Relaxed structures: P63/mcm Hf5Al3N(0001) on Fddd RuGa2(001)

1 cell of Hf5Al3N(0001) on 3 of RuGa2(001), with [2-1-10] along [010]; the film is strained by +1.7% and +1.6% in the plane and −1.6% along its normal. The learned potential PET-MAD placed the film on the substrate, for up to three pairs of terminations. DFT then relaxed up to 6 Å on each side of the interface, with the rest of the substrate held and the rest of the film rigid, and the same atoms of each slab alone.

The interface (15 Al, 66 Ga, 25 Hf, 5 N and 33 Ru atoms), relaxed in r2SCAN+rVV10:
144
Lattice="7.0631 4.0816 0 -7.0696 4.0816 0 0 0 50.4" pbc="T T F"
Ga -1.219 3.422 7.065
Ga 3.492 3.422 7.065
Ga -3.503 4.741 7.067
Ga 1.208 4.741 7.067
Ga 5.919 4.741 7.067
Ga 1.133 7.504 7.065
Ru 1.173 2.041 7.289
Ru -1.186 6.122 7.289
Ru 3.525 6.122 7.289
Ga -4.717 2.746 9.339
Ga -0.007 2.746 9.339
Ga 4.704 2.746 9.339
Ga -4.723 5.417 9.338
Ga -0.012 5.417 9.338
Ga 4.699 5.417 9.338
Ru -2.362 4.079 9.421
Ru 2.349 4.079 9.421
Ru 7.06 4.079 9.421
Ga -0.023 1.357 11.527
Ga -2.335 2.723 11.526
Ga 2.375 2.723 11.526
Ga -2.381 5.439 11.527
Ga 2.329 5.439 11.527
Ga 0.017 6.804 11.526
Ru -4.715 4.082 11.562
Ru -0.004 4.082 11.562
Ru 4.707 4.082 11.562
Ga 1.195 0.69 13.696
Ru -1.179 2.041 13.696
Ru 3.532 2.041 13.696
Ga -3.553 3.391 13.696
Ga 1.157 3.391 13.696
Ga 5.868 3.391 13.696
Ga -1.164 4.772 13.696
Ga 3.547 4.772 13.696
Ru 1.173 6.122 13.696
Ga -1.161 0.691 15.863
Ru -3.535 2.041 15.863
Ru 1.176 2.041 15.863
Ga -1.198 3.391 15.863
Ga 3.513 3.391 15.863
Ga -3.519 4.772 15.863
Ga 1.192 4.772 15.863
Ru -1.183 6.122 15.863
Ga 1.154 7.473 15.863
Ru 0 0 18.03
Ga 2.337 1.35 18.03
Ga -4.695 2.731 18.03
Ga 0.016 2.731 18.03
Ga 4.726 2.731 18.03
Ru -2.359 4.082 18.03
Ru 2.352 4.082 18.03
Ga -0.022 5.432 18.03
Ga 4.689 5.432 18.03
Ga -0.019 1.35 20.197
Ga -2.34 2.731 20.197
Ga 2.371 2.731 20.197
Ru -4.714 4.082 20.197
Ru -0.003 4.082 20.197
Ru 4.708 4.082 20.197
Ga -2.377 5.432 20.197
Ga 2.334 5.432 20.197
Ga 0.012 6.813 20.197
Ga 1.195 0.69 22.364
Ru -1.179 2.041 22.364
Ru 3.532 2.041 22.364
Ga -3.553 3.391 22.364
Ga 1.157 3.391 22.364
Ga 5.868 3.391 22.364
Ga -1.164 4.772 22.364
Ga 3.547 4.772 22.364
Ru 1.173 6.122 22.364
Ru -3.527 2.037 24.533
Ru 1.157 2.038 24.535
Ga -1.195 3.392 24.537
Ga 3.501 3.389 24.516
Ga -3.528 4.771 24.528
Ga 1.179 4.775 24.525
Ru -1.19 6.128 24.519
Ga 1.12 7.488 24.521
Ga -1.189 0.702 24.555
Ga 2.353 6.795 26.644
Ga -0.01 2.715 26.74
Ga 4.715 2.745 26.68
Ru -2.357 4.105 26.702
Ru 2.339 4.054 26.673
Ru 7.04 4.09 26.738
Ga -4.748 5.416 26.695
Ga -0.049 5.499 26.684
Ga -2.37 1.4 26.784
Ga 2.02 2.694 28.848
Ru -4.681 3.974 28.81
Ru -0.026 4.226 28.832
Ga 2.442 5.382 28.769
Ru 4.606 3.999 28.918
Ga -2.638 5.508 28.88
Ga -0.244 1.228 29.039
Ga -2.316 2.983 29.011
Ga 0.018 6.849 28.987
Al -1.13 5.593 30.919
Al -5.447 4.804 31.004
Al 4.432 5.565 30.974
Hf 3.343 2.983 31.187
Hf 0.082 3.059 31.172
Hf 1.573 5.871 31.236
Hf 6.322 3.949 32.083
Hf -3.055 3.973 32.068
N 1.692 3.996 32.317
Al -1.22 2.312 33.646
Al -5.424 3.257 33.655
Hf 3.265 4.926 33.736
Al -2.535 6.397 33.705
Hf 1.677 2.136 33.752
Hf 0.047 4.919 33.756
Hf -3.053 3.97 35.03
N 1.658 3.994 35.069
Hf 6.375 3.999 35.05
Al -2.567 1.554 36.466
Hf 0.065 3.079 36.463
Hf 3.245 3.071 36.464
Al -5.404 4.794 36.462
Al -1.18 5.628 36.465
Hf 1.667 5.82 36.465
N 1.657 3.988 37.85
Hf 6.372 3.99 37.849
Hf -3.053 3.99 37.851
Hf 1.663 2.151 39.215
Hf 0.072 4.908 39.215
Hf 3.248 4.906 39.219
Al -1.186 2.346 39.258
Al -5.407 3.193 39.26
Al -2.561 6.425 39.261
N 1.659 3.988 40.494
Hf -3.051 3.987 40.672
Hf 6.371 3.994 40.67
Al -2.499 1.586 42.019
Hf 0.119 3.101 42.001
Hf 3.207 3.1 42.002
Al -5.407 4.719 42.014
Al -1.241 5.665 42.002
Hf 1.662 5.774 42.002
N 1.661 3.993 43.026
Hf -3.053 3.998 43.392
Hf 6.366 3.982 43.39

The strained slab of P63/mcm Hf5Al3N(0001) alone (15 Al, 25 Hf and 5 N atoms), relaxed in r2SCAN+rVV10:
45
Lattice="7.0631 4.0816 0 -7.0696 4.0816 0 0 0 25.6" pbc="T T F"
Al -1.231 5.635 6.443
Al -2.648 1.559 6.482
Al -5.481 4.811 6.513
Hf -0.012 3.076 6.857
Hf 3.192 3.073 6.86
Hf 1.588 5.876 6.865
Hf -3.098 4.011 7.713
Hf 6.277 3.985 7.716
N 1.588 4.011 7.947
Al -1.29 2.339 9.295
Al -5.478 3.263 9.288
Al -2.606 6.423 9.312
Hf 1.588 2.155 9.438
Hf -0.018 4.942 9.425
Hf 3.191 4.94 9.428
Hf -3.12 4.001 10.692
N 1.586 4.012 10.73
Hf 6.296 4.01 10.694
Al -2.639 1.571 12.135
Hf -0.007 3.097 12.132
Hf 3.173 3.088 12.134
Al -5.476 4.811 12.132
Al -1.252 5.645 12.134
Hf 1.595 5.837 12.135
Hf -3.126 4.007 13.521
N 1.585 4.005 13.519
Hf 6.3 4.007 13.519
Hf 1.591 2.168 14.885
Al -1.258 2.363 14.927
Al -5.479 3.21 14.93
Hf -0.001 4.925 14.884
Hf 3.176 4.923 14.889
Al -2.633 6.442 14.931
N 1.587 4.005 16.163
Hf -3.123 4.004 16.342
Hf 6.299 4.011 16.339
Al -2.571 1.603 17.688
Hf 0.047 3.118 17.671
Hf 3.135 3.117 17.672
Al -5.48 4.736 17.684
Al -1.313 5.682 17.672
Hf 1.59 5.791 17.671
N 1.589 4.01 18.695
Hf -3.125 4.015 19.061
Hf 6.294 3.999 19.059

The interface (15 Al, 66 Ga, 25 Hf, 5 N and 33 Ru atoms), relaxed in r2SCAN+rVV10:
144
Lattice="7.0631 4.0816 0 -7.0696 4.0816 0 0 0 50.4" pbc="T T F"
Ga -1.219 3.422 7.068
Ga 3.492 3.422 7.068
Ga -3.503 4.741 7.071
Ga 1.208 4.741 7.071
Ga 5.919 4.741 7.071
Ga 1.133 7.504 7.068
Ru 1.173 2.041 7.293
Ru -1.186 6.122 7.293
Ru 3.525 6.122 7.293
Ga -4.717 2.746 9.342
Ga -0.007 2.746 9.342
Ga 4.704 2.746 9.342
Ga -4.723 5.417 9.342
Ga -0.012 5.417 9.342
Ga 4.699 5.417 9.342
Ru -2.362 4.079 9.425
Ru 2.349 4.079 9.425
Ru 7.06 4.079 9.425
Ga -0.023 1.357 11.53
Ga -2.335 2.723 11.53
Ga 2.375 2.723 11.53
Ga -2.381 5.439 11.53
Ga 2.329 5.439 11.53
Ga 0.017 6.804 11.53
Ru -4.715 4.082 11.565
Ru -0.004 4.082 11.565
Ru 4.707 4.082 11.565
Ga 1.195 0.69 13.699
Ru -1.179 2.041 13.699
Ru 3.532 2.041 13.699
Ga -3.553 3.391 13.699
Ga 1.157 3.391 13.699
Ga 5.868 3.391 13.699
Ga -1.164 4.772 13.699
Ga 3.547 4.772 13.699
Ru 1.173 6.122 13.699
Ga -1.161 0.691 15.866
Ru -3.535 2.041 15.866
Ru 1.176 2.041 15.866
Ga -1.198 3.391 15.866
Ga 3.513 3.391 15.866
Ga -3.519 4.772 15.866
Ga 1.192 4.772 15.866
Ru -1.183 6.122 15.866
Ga 1.154 7.473 15.866
Ru 0 0 18.033
Ga 2.337 1.35 18.033
Ga -4.695 2.731 18.033
Ga 0.016 2.731 18.033
Ga 4.726 2.731 18.033
Ru -2.359 4.082 18.033
Ru 2.352 4.082 18.033
Ga -0.022 5.432 18.033
Ga 4.689 5.432 18.033
Ga -0.019 1.35 20.2
Ga -2.34 2.731 20.2
Ga 2.371 2.731 20.2
Ru -4.714 4.082 20.2
Ru -0.003 4.082 20.2
Ru 4.708 4.082 20.2
Ga -2.377 5.432 20.2
Ga 2.334 5.432 20.2
Ga 0.012 6.813 20.2
Ga 1.195 0.69 22.367
Ru -1.179 2.041 22.367
Ru 3.532 2.041 22.367
Ga -3.553 3.391 22.367
Ga 1.157 3.391 22.367
Ga 5.868 3.391 22.367
Ga -1.164 4.772 22.367
Ga 3.547 4.772 22.367
Ru 1.173 6.122 22.367
Ru -3.514 2.045 24.549
Ru 1.17 2.058 24.514
Ga -5.893 3.406 24.547
Ga -3.477 4.756 24.526
Ga 1.239 4.761 24.504
Ru -1.19 6.151 24.524
Ga -1.175 0.708 24.554
Ga -1.18 3.401 24.553
Ga 3.549 3.392 24.564
Ga 2.382 1.508 26.591
Ga 0.059 5.585 26.577
Ru 0.009 0.052 26.722
Ga -4.637 2.726 26.73
Ga -0.002 2.685 26.721
Ru 2.368 4.152 26.724
Ga -2.363 1.364 26.814
Ru -2.322 4.095 26.751
Ga -2.299 6.808 26.806
Ru -4.633 4.282 28.632
Ru -0.03 4.264 28.598
Ga 2.377 2.739 28.97
Ru 4.727 4.01 29.037
Ga -0.039 6.788 28.974
Ga 0.024 1.174 29.065
Ga -2.345 2.758 29.118
Ga 2.383 5.288 29.075
Ga -2.344 5.396 29.136
Hf -5.032 3.348 30.78
Hf 0.213 3.335 30.772
N 4.648 3.674 31.047
Al -2.411 4.263 31.782
Hf 3.123 2.599 32.096
Hf -0.878 6.683 32.064
Hf 4.657 5.375 32.229
Al 0.525 1.044 32.446
Al 1.731 5.129 32.442
Hf -4.489 3.499 33.52
Hf -0.316 3.496 33.514
N 4.66 3.496 33.627
Al 0.48 5.934 34.845
Al 1.773 1.853 34.851
Hf -2.41 5.769 34.94
Hf 3.08 4.421 34.986
Hf 6.235 4.418 34.983
Al -2.404 2.677 35.103
Hf -4.764 3.51 36.358
Hf -0.051 3.508 36.356
N 4.659 3.508 36.357
Al 0.433 1.072 37.743
Hf 3.065 2.597 37.74
Al -2.404 4.312 37.74
Al 1.82 5.145 37.742
Hf 4.667 5.338 37.743
Hf -0.824 6.67 37.742
N 4.657 3.507 39.123
Hf -4.76 3.509 39.158
Hf -0.054 3.51 39.158
Hf 3.066 4.429 40.47
Hf 6.251 4.426 40.472
Hf -2.407 5.747 40.469
Al 1.778 1.845 40.596
Al -2.406 2.754 40.598
Al 0.473 5.924 40.594
N 4.659 3.512 41.905
Hf -4.764 3.508 42.134
Hf -0.047 3.513 42.14
Hf 3.052 2.582 43.08
Hf 4.659 5.373 43.081
Hf -0.797 6.661 43.077
Al 0.41 1.052 43.324
Al -2.406 4.347 43.315
Al 1.853 5.132 43.327

The strained slab of P63/mcm Hf5Al3N(0001) alone (15 Al, 25 Hf and 5 N atoms), relaxed in r2SCAN+rVV10:
45
Lattice="7.0631 4.0816 0 -7.0696 4.0816 0 0 0 25.6" pbc="T T F"
Hf -4.755 3.651 6.542
Hf -0.019 3.688 6.543
N 4.678 3.697 6.936
Al 0.512 1.257 7.854
Hf 3.141 2.778 7.949
Al -2.388 4.422 7.864
Al 1.783 5.339 7.903
Hf -0.847 6.858 7.937
Hf -2.386 1.388 7.961
Hf -0.023 3.642 9.253
Hf -4.751 3.674 9.255
N 4.682 3.656 9.453
Hf -0.806 0.49 10.713
Al 1.851 2.02 10.68
Al -2.387 2.862 10.678
Hf 3.106 4.573 10.718
Hf -2.386 5.916 10.712
Al 0.448 6.095 10.661
Hf -4.742 3.667 12.088
Hf -0.03 3.665 12.086
N 4.681 3.665 12.087
Al 0.454 1.229 13.473
Hf -2.375 1.413 13.473
Hf 3.087 2.754 13.47
Al -2.383 4.469 13.47
Al 1.841 5.302 13.472
Hf -0.803 6.827 13.472
Hf -4.738 3.666 14.888
Hf -0.033 3.667 14.889
N 4.678 3.664 14.853
Hf -0.79 0.502 16.203
Hf 3.087 4.586 16.2
Hf -2.386 5.904 16.2
Al 1.799 2.002 16.326
Al -2.385 2.911 16.328
Al 0.495 6.081 16.324
N 4.68 3.669 17.635
Hf -4.743 3.665 17.864
Hf -0.025 3.67 17.87
Hf -2.382 1.448 18.811
Hf 3.073 2.739 18.81
Hf -0.776 6.818 18.807
Al -2.385 4.505 19.045
Al 0.431 1.209 19.054
Al 1.875 5.29 19.057
